Relaxed structures from a DFT study of Si on Ga's site at the perfect basal screw dislocation in GaN (P63mc)

They can include metastable forms and reference structures, such as a clean host or a free molecule. Learned potentials proposed many of the starting structures, and made any amorphous part.

The defect in the dipole's cell (Ga287N288Si, charge +1), relaxed in r2SCAN:
576
Lattice="16.6421 -15.5336 1.5917 16.5744 15.5336 -1.592 0 0 12.7345" pbc="T T T"
N 23.27 7.439 -0.69
Ga 10.364 8.085 -0.631
N 12.203 7.455 -0.477
Ga 21.433 8.093 -0.519
N 21.436 10.044 -0.497
Ga 12.21 10.664 -0.492
N 21.438 4.86 -0.412
Ga 12.22 5.501 -0.418
N 17.739 7.458 -0.41
Ga 15.899 8.091 -0.401
N 15.899 10.041 -0.403
Ga 17.739 10.68 -0.398
Ga 21.414 2.911 -0.256
N 15.906 4.865 -0.316
Ga 17.741 5.509 -0.326
N 17.731 12.631 -0.323
Ga 15.894 13.266 -0.298
N 12.205 2.263 -0.185
N 17.726 2.273 -0.139
Ga 15.892 2.915 -0.147
N 15.93 -0.319 0.137
Ga 17.755 0.328 0.114
N 21.447 -0.322 0.206
Ga 12.24 0.317 0.181
N 3.859 2.277 0.21
Ga 29.743 2.912 0.195
N 17.776 -2.904 0.327
Ga 15.931 -2.269 0.301
Ga 23.259 0.317 0.295
N 25.997 2.217 0.344
N 12.248 -2.918 0.391
Ga 21.459 -2.263 0.408
N 10.43 -0.323 0.378
N 23.362 -2.855 0.522
Ga 10.414 -2.268 0.533
Ga 7.61 2.903 0.563
N 7.613 4.856 0.615
Ga 26.049 5.487 0.626
N 10.404 -5.5 0.653
Ga 23.315 -4.863 0.652
N 27.002 -5.483 0.928
Ga 6.701 -4.846 0.937
N 9.429 7.451 0.948
Ga 24.202 8.086 0.88
N 6.69 -2.892 0.964
Ga 24.217 2.886 1.014
N 24.218 4.833 0.971
Ga 9.443 5.492 0.964
Ga 27.013 -2.265 1.077
N 20.503 7.456 1.085
Ga 13.135 8.085 1.123
N 13.133 10.036 1.106
Ga 20.505 10.68 1.112
N 28.832 -2.921 1.192
Ga 4.854 -2.269 1.175
N 27.046 -0.337 1.24
N 9.393 2.25 1.242
N 13.147 4.861 1.197
Ga 20.504 5.508 1.18
N 14.975 7.454 1.19
Ga 18.663 8.094 1.174
N 18.664 10.044 1.185
Ga 14.975 10.674 1.19
Ga 6.644 0.351 1.319
N 18.667 4.87 1.27
Ga 14.983 5.503 1.263
N 14.967 12.624 1.276
Ga 18.658 13.268 1.278
N 4.837 -0.318 1.392
Ga 28.858 0.317 1.42
N 20.474 2.271 1.377
Ga 13.135 2.912 1.397
Ga 18.647 2.922 1.429
N 32.534 -0.319 1.458
Ga 1.148 0.329 1.482
N 14.969 2.27 1.459
N 14.999 -13.264 1.725
N 18.69 -0.318 1.731
Ga 15 0.322 1.711
Ga 20.508 0.341 1.749
Ga 18.678 -12.611 1.754
N 13.177 -0.323 1.788
N 28.809 2.259 1.776
Ga 4.794 2.928 1.842
N 18.697 -10.66 1.914
Ga 15.014 -10.031 1.922
N 15.013 -2.91 1.909
Ga 18.702 -2.267 1.908
Ga 26.985 2.903 1.941
N 13.178 -10.677 1.987
Ga 20.533 -10.02 2.001
N 15.008 -8.081 1.994
Ga 18.693 -7.439 2.011
N 18.703 -5.486 2.001
Ga 15.009 -4.859 1.995
N 20.559 -2.901 2.005
Ga 13.172 -2.272 1.956
N 24.295 -0.316 2.037
Ga 9.445 0.319 1.96
N 6.59 2.245 2.027
N 20.535 -8.068 2.097
Ga 13.167 -7.448 2.061
N 13.172 -5.5 2.075
Ga 20.54 -4.857 2.08
N 9.463 -8.096 2.233
N 9.464 -2.906 2.166
Ga 24.261 -2.248 2.242
N 26.993 4.843 2.176
Ga 6.663 5.49 2.196
Ga 24.234 -7.45 2.303
N 24.237 -5.481 2.268
Ga 9.472 -4.856 2.257
N 7.634 -5.494 2.506
Ga 26.08 -4.864 2.521
Ga 7.641 -2.255 2.546
N 23.27 7.439 2.491
N 26.066 -2.913 2.609
N 10.388 4.854 2.596
Ga 23.272 5.486 2.575
Ga 10.367 8.08 2.557
N 23.197 2.237 2.74
N 12.206 7.451 2.707
Ga 21.433 8.091 2.663
N 21.436 10.043 2.686
Ga 12.211 10.665 2.695
N 3.92 -2.901 2.766
Ga 29.775 -2.273 2.822
N 7.687 -0.311 2.758
Ga 26.056 0.322 2.836
Ga 10.378 2.908 2.832
N 21.43 4.874 2.773
Ga 12.22 5.499 2.765
N 17.739 7.458 2.773
Ga 15.899 8.091 2.782
N 15.898 10.041 2.78
Ga 17.739 10.68 2.785
Ga 21.401 2.928 2.931
N 15.906 4.865 2.868
Ga 17.741 5.509 2.856
N 17.731 12.631 2.86
Ga 15.894 13.265 2.886
N 2.076 -0.315 3.049
N 29.784 -0.326 2.994
Ga 3.901 0.341 3.033
N 12.204 2.264 2.998
N 17.726 2.273 3.042
Ga 15.893 2.915 3.035
Ga 31.611 0.322 3.069
N 17.755 -13.258 3.323
Ga 15.925 -12.618 3.332
N 15.931 -0.319 3.32
Ga 17.756 0.328 3.295
N 21.446 -0.319 3.39
Ga 12.24 0.317 3.364
N 3.86 2.277 3.393
Ga 29.743 2.913 3.379
N 15.937 -10.669 3.5
Ga 17.772 -10.025 3.512
N 17.782 -2.903 3.508
Ga 15.935 -2.269 3.483
Ga 23.247 0.356 3.466
N 26 2.243 3.531
N 21.463 -10.653 3.594
Ga 12.252 -10.035 3.602
N 17.772 -8.074 3.596
Ga 15.93 -7.443 3.586
N 15.937 -5.492 3.588
Ga 17.774 -4.855 3.585
N 12.249 -2.918 3.574
Ga 21.463 -2.267 3.612
N 10.43 -0.323 3.561
N 12.239 -8.086 3.66
Ga 21.464 -7.444 3.706
N 21.47 -5.488 3.687
Ga 12.244 -4.865 3.673
Ga 10.414 -2.268 3.716
Ga 7.609 2.905 3.746
Ga 10.399 -7.45 3.81
N 10.405 -5.5 3.836
Ga 23.305 -4.852 3.847
N 23.301 -2.893 3.807
N 7.612 4.857 3.797
Ga 26.052 5.492 3.809
N 23.303 -8.084 3.875
N 27.01 -5.499 4.121
Ga 6.7 -4.847 4.12
N 6.69 -2.892 4.148
Ga 9.443 5.489 4.149
N 9.43 7.445 4.134
Ga 24.202 8.087 4.062
Ga 24.219 2.909 4.198
N 24.221 4.852 4.159
Ga 27.024 -2.269 4.251
N 20.501 7.462 4.27
Ga 13.136 8.084 4.307
N 13.136 10.034 4.292
Ga 20.504 10.681 4.295
N 28.85 -2.92 4.387
Ga 4.853 -2.269 4.359
N 27.039 -0.327 4.41
N 9.393 2.251 4.426
N 13.148 4.86 4.381
Ga 14.983 5.502 4.446
Ga 20.5 5.515 4.365
N 14.976 7.453 4.374
Ga 18.661 8.097 4.358
N 18.663 10.046 4.369
Ga 14.976 10.674 4.374
Ga 6.644 0.351 4.502
N 18.665 4.872 4.454
N 14.972 12.623 4.463
Ga 18.655 13.268 4.462
N 4.837 -0.318 4.576
N 32.535 -0.319 4.643
Ga 28.853 0.318 4.601
N 14.97 2.27 4.642
N 20.468 2.275 4.563
Ga 13.136 2.912 4.58
Ga 18.643 2.924 4.613
Ga 1.148 0.329 4.667
N 14.999 -13.264 4.909
Ga 18.679 -12.611 4.937
N 18.686 -0.317 4.915
Ga 15 0.321 4.894
Ga 20.502 0.344 4.927
N 13.177 -0.323 4.971
N 28.811 2.26 4.961
Ga 4.794 2.928 5.026
N 18.697 -10.66 5.098
Ga 15.014 -10.031 5.105
N 15.016 -2.909 5.092
Ga 13.174 -2.272 5.139
Ga 18.696 -2.266 5.097
Ga 9.445 0.319 5.144
Ga 26.988 2.909 5.125
N 13.178 -10.676 5.17
Ga 20.533 -10.021 5.186
N 15.008 -8.08 5.178
Ga 13.168 -7.447 5.244
Ga 18.694 -7.439 5.195
N 18.701 -5.487 5.187
Ga 15.011 -4.859 5.179
N 20.54 -2.9 5.206
N 24.299 -0.318 5.208
N 6.59 2.245 5.21
N 20.535 -8.07 5.283
N 13.173 -5.499 5.259
Ga 20.538 -4.856 5.263
N 9.464 -2.905 5.349
N 9.465 -8.092 5.416
Ga 9.472 -4.855 5.441
Ga 24.251 -2.258 5.431
N 26.995 4.849 5.361
Ga 6.663 5.491 5.379
Ga 24.236 -7.448 5.488
N 24.241 -5.487 5.46
N 7.634 -5.494 5.689
Ga 26.081 -4.86 5.702
Ga 7.64 -2.255 5.729
N 23.269 7.445 5.676
Ga 10.368 8.079 5.739
N 26.069 -2.908 5.794
N 10.388 4.854 5.781
Ga 23.27 5.495 5.76
Ga 21.431 8.095 5.847
N 3.919 -2.901 5.949
N 7.688 -0.31 5.941
N 23.194 2.244 5.922
Ga 12.221 5.498 5.949
N 12.207 7.451 5.892
N 21.435 10.046 5.87
Ga 12.212 10.666 5.878
Ga 29.781 -2.273 6.007
Ga 26.057 0.321 6.008
Ga 10.378 2.908 6.016
N 21.429 4.879 5.956
Ga 17.739 5.511 6.04
N 17.738 7.459 5.957
Ga 15.898 8.091 5.967
N 15.897 10.042 5.966
Ga 17.738 10.681 5.97
N 17.729 12.631 6.047
Ga 21.397 2.934 6.113
N 15.905 4.865 6.052
Ga 15.891 13.265 6.074
N 2.075 -0.315 6.233
N 29.782 -0.325 6.177
Ga 3.9 0.34 6.216
N 12.205 2.263 6.182
N 17.723 2.274 6.227
Ga 15.89 2.916 6.219
Ga 31.609 0.322 6.252
N 17.756 -13.258 6.507
Ga 15.925 -12.618 6.516
N 15.929 -0.32 6.505
Ga 12.24 0.317 6.547
Ga 17.752 0.329 6.478
N 21.445 -0.319 6.573
Ga 23.241 0.363 6.616
N 3.859 2.277 6.577
Ga 29.744 2.913 6.562
N 15.937 -10.669 6.684
Ga 17.773 -10.025 6.696
N 17.781 -2.903 6.7
Ga 15.934 -2.269 6.67
N 10.43 -0.323 6.745
N 26 2.245 6.714
N 21.463 -10.652 6.779
Ga 12.253 -10.033 6.786
N 12.24 -8.084 6.843
N 17.772 -8.074 6.78
Ga 15.931 -7.443 6.77
N 15.937 -5.492 6.773
Ga 17.774 -4.855 6.77
N 12.248 -2.918 6.757
Ga 21.468 -2.268 6.8
Ga 21.465 -7.442 6.889
N 21.473 -5.485 6.871
Ga 12.245 -4.865 6.856
Ga 10.414 -2.268 6.899
Ga 7.609 2.903 6.929
Ga 10.399 -7.448 6.994
N 10.405 -5.498 7.019
Ga 23.309 -4.848 7.034
N 23.307 -2.887 7.038
N 7.613 4.856 6.98
Ga 26.053 5.495 6.993
N 23.304 -8.083 7.061
Ga 24.202 8.088 7.247
N 27.012 -5.5 7.306
Ga 6.701 -4.846 7.303
N 6.69 -2.892 7.331
N 24.221 4.855 7.342
Ga 9.443 5.49 7.332
N 9.43 7.449 7.319
Ga 27.027 -2.268 7.421
Ga 24.223 2.914 7.373
Ga 4.853 -2.269 7.542
Ga 20.498 5.519 7.548
N 20.501 7.464 7.454
Ga 13.136 8.085 7.49
Ga 18.661 8.098 7.542
N 13.133 10.037 7.479
Ga 20.504 10.681 7.479
N 28.851 -2.92 7.572
N 27.036 -0.325 7.592
N 9.393 2.25 7.609
N 13.148 4.86 7.565
N 18.664 4.873 7.638
Ga 14.983 5.503 7.63
N 14.975 7.454 7.559
N 18.663 10.047 7.552
Ga 14.974 10.674 7.56
Ga 18.657 13.268 7.646
Ga 6.644 0.351 7.686
N 20.465 2.276 7.747
N 14.961 12.624 7.651
N 4.837 -0.318 7.759
N 32.532 -0.319 7.828
Ga 28.851 0.317 7.782
N 14.969 2.27 7.826
Ga 13.135 2.912 7.764
Ga 18.639 2.926 7.796
Ga 1.147 0.328 7.851
N 15 -13.264 8.093
Ga 18.679 -12.611 8.121
N 18.683 -0.319 8.099
Ga 14.999 0.322 8.078
Ga 20.492 0.345 8.102
N 28.81 2.26 8.144
N 13.176 -0.323 8.155
Ga 4.793 2.926 8.209
N 18.697 -10.659 8.282
Ga 15.015 -10.031 8.289
N 15.012 -2.91 8.275
Ga 13.171 -2.272 8.322
Ga 18.701 -2.268 8.285
Ga 9.445 0.319 8.327
Ga 26.988 2.909 8.306
N 13.179 -10.675 8.354
Ga 20.534 -10.019 8.37
N 15.008 -8.081 8.361
Ga 13.167 -7.447 8.428
Ga 18.694 -7.438 8.379
N 13.172 -5.499 8.443
N 18.705 -5.485 8.372
Ga 15.009 -4.859 8.362
Ga 20.543 -4.855 8.446
N 20.559 -2.899 8.405
N 24.307 -0.316 8.406
N 6.59 2.245 8.393
N 20.537 -8.066 8.468
N 9.464 -2.905 8.533
N 26.994 4.848 8.545
N 9.465 -8.09 8.6
Ga 9.472 -4.855 8.625
Ga 24.272 -2.249 8.633
Ga 6.662 5.486 8.561
Ga 24.236 -7.446 8.673
N 24.24 -5.476 8.654
N 7.634 -5.492 8.873
Ga 26.086 -4.861 8.881
Ga 7.64 -2.255 8.913
Ga 23.271 5.493 8.945
N 23.269 7.443 8.861
Ga 10.366 8.08 8.924
N 26.077 -2.909 8.97
N 10.388 4.853 8.963
Ga 21.432 8.094 9.032
N 3.92 -2.9 9.133
N 7.687 -0.31 9.125
N 23.188 2.252 9.101
N 21.429 4.881 9.139
Ga 12.22 5.499 9.132
N 12.205 7.453 9.075
N 17.739 7.459 9.141
N 15.899 10.041 9.149
N 21.436 10.045 9.054
Ga 12.208 10.666 9.065
Ga 29.767 -2.275 9.197
Ga 26.06 0.328 9.191
Ga 10.378 2.906 9.198
N 15.906 4.865 9.236
Ga 17.741 5.51 9.225
Ga 15.899 8.091 9.15
Ga 17.739 10.681 9.153
N 17.73 12.631 9.229
Ga 21.389 2.94 9.296
Ga 15.893 13.266 9.255
N 2.075 -0.315 9.416
N 29.776 -0.327 9.364
Ga 3.9 0.34 9.4
Ga 31.605 0.321 9.436
N 12.205 2.263 9.366
N 17.725 2.274 9.412
Ga 15.891 2.916 9.404
N 17.755 -13.258 9.691
Ga 15.925 -12.619 9.7
N 15.929 -0.319 9.688
Ga 12.24 0.317 9.732
Ga 17.753 0.33 9.664
Ga 23.197 0.382 9.744
Ga 29.743 2.913 9.746
N 21.437 -0.327 9.757
N 3.859 2.276 9.761
N 15.937 -10.669 9.868
Ga 17.772 -10.025 9.879
N 12.247 -2.918 9.941
N 17.773 -2.904 9.878
Ga 15.929 -2.268 9.851
N 10.43 -0.323 9.928
N 25.997 2.24 9.897
N 21.462 -10.654 9.962
Ga 12.253 -10.033 9.97
N 12.239 -8.085 10.027
N 17.771 -8.074 9.963
Ga 15.93 -7.443 9.953
N 15.936 -5.493 9.956
Ga 12.244 -4.865 10.04
Ga 17.772 -4.855 9.952
Ga 21.478 -2.266 10.002
Ga 21.469 -7.439 10.072
N 21.486 -5.472 10.057
Ga 10.414 -2.268 10.083
Ga 7.609 2.903 10.113
N 23.303 -8.09 10.24
Ga 10.399 -7.449 10.178
N 10.404 -5.499 10.204
Ga 23.325 -4.857 10.238
N 7.612 4.856 10.164
Ga 26.052 5.489 10.178
N 23.396 -2.852 10.344
Ga 24.203 8.087 10.431
N 27.006 -5.492 10.494
Ga 6.701 -4.846 10.488
N 6.69 -2.892 10.515
N 24.219 4.844 10.526
Ga 9.445 5.485 10.517
N 9.433 7.442 10.501
Ga 26.998 -2.261 10.598
Ga 24.223 2.901 10.564
N 20.502 7.459 10.64
Ga 4.854 -2.269 10.726
N 13.147 4.862 10.749
Ga 20.502 5.513 10.737
N 14.975 7.453 10.742
Ga 13.136 8.085 10.673
Ga 18.662 8.096 10.726
N 13.136 10.035 10.659
N 18.664 10.045 10.736
Ga 14.976 10.674 10.742
Ga 20.505 10.681 10.663
N 28.818 -2.917 10.767
N 27.026 -0.324 10.783
N 9.393 2.251 10.793
N 18.667 4.871 10.822
Ga 14.983 5.502 10.814
N 14.965 12.624 10.83
Ga 18.657 13.268 10.829
N 4.837 -0.318 10.943
Ga 6.644 0.351 10.87
N 20.471 2.271 10.929
Ga 13.135 2.912 10.948
N 32.533 -0.319 11.01
Ga 1.147 0.329 11.033
Ga 28.848 0.319 10.968
N 14.969 2.271 11.01
Ga 18.644 2.923 10.982
N 14.998 -13.265 11.276
Ga 18.679 -12.611 11.305
N 13.177 -0.323 11.339
N 18.688 -0.317 11.282
Ga 14.999 0.322 11.262
Ga 20.503 0.345 11.303
N 28.809 2.259 11.327
Ga 4.793 2.926 11.392
N 13.178 -10.676 11.538
N 18.697 -10.658 11.465
Ga 15.014 -10.031 11.473
N 15.008 -8.081 11.545
Ga 15.009 -4.859 11.546
N 15.012 -2.91 11.46
Ga 13.171 -2.272 11.507
Ga 18.688 -2.266 11.46
Ga 9.445 0.319 11.511
Ga 26.984 2.898 11.495
Ga 20.534 -10.019 11.552
N 20.537 -8.064 11.649
Ga 13.167 -7.448 11.613
Ga 18.693 -7.44 11.562
N 13.172 -5.5 11.627
N 18.701 -5.488 11.553
Ga 20.535 -4.858 11.628
N 20.535 -2.904 11.565
N 6.59 2.246 11.577
N 9.464 -2.906 11.717
N 24.318 -0.515 11.68
N 26.992 4.84 11.73
Ga 6.661 5.484 11.748
N 9.464 -8.095 11.784
N 24.242 -5.517 11.831
Ga 9.472 -4.855 11.809
Si 24.253 -2.27 11.829
Ga 24.236 -7.473 11.856
N 7.634 -5.494 12.057
Ga 26.062 -4.872 12.061
N 25.919 -2.879 12.116
Ga 7.641 -2.255 12.097
N 10.388 4.853 12.149
Ga 23.273 5.489 12.128
N 3.92 -2.901 12.317
N 7.687 -0.31 12.309
N 23.213 2.183 12.277
Ga 29.774 -2.27 12.373
Ga 26.068 0.286 12.403
Ga 10.378 2.907 12.383
N 29.78 -0.324 12.544
N 2.076 -0.315 12.6
Ga 3.901 0.34 12.584
Ga 31.609 0.322 12.619
N 17.755 -13.258 12.874
Ga 15.925 -12.619 12.883
N 15.936 -10.669 13.051
N 21.461 -10.654 13.145
Ga 17.772 -10.025 13.063
N 17.771 -8.074 13.147
Ga 15.93 -7.443 13.137
N 15.936 -5.493 13.139
Ga 17.772 -4.855 13.136
Ga 12.25 -10.036 13.154
N 12.238 -8.087 13.211
N 21.479 -5.477 13.236
Ga 12.244 -4.865 13.224
Ga 21.466 -7.442 13.257
N 23.301 -8.091 13.428
Ga 10.398 -7.451 13.362
